Relaxed crystal structures

Mg3TaRh4 (Pmmm), relaxed in r2SCAN:
{"group": "Pmmm", "cell": {"a": 3.172, "b": 4.398, "c": 8.669}, "sites": [["Mg", "1a", 0, 0, 0], ["Mg", "2r", 0, 0.5, 0.2425], ["Ta", "1c", 0, 0, 0.5], ["Rh", "1f", 0.5, 0.5, 0], ["Rh", "1h", 0.5, 0.5, 0.5], ["Rh", "2s", 0.5, 0, 0.2646]]}

LiTaIr2 (Fm-3m), no spin, relaxed in r2SCAN:
{"group": "Fm-3m", "cell": {"a": 6.116}, "sites": [["Li", "4a", 0, 0, 0], ["Ta", "4b", 0.5, 0.5, 0.5], ["Ir", "8c", 0.25, 0.25, 0.25]]}

MgTaRh2 (I4/mmm), relaxed in r2SCAN:
{"group": "I4/mmm", "cell": {"a": 4.253, "c": 6.725}, "sites": [["Mg", "2a", 0, 0, 0], ["Ta", "2b", 0, 0, 0.5], ["Rh", "4d", 0, 0.5, 0.25]]}

MgTaB4 (P6/mmm), relaxed in PBEsol:
{"group": "P6/mmm", "cell": {"a": 3.033, "c": 6.989}, "sites": [["Mg", "1a", 0, 0, 0], ["Ta", "1b", 0, 0, 0.5], ["B", "4h", "1/3", "2/3", 0.2583]]}
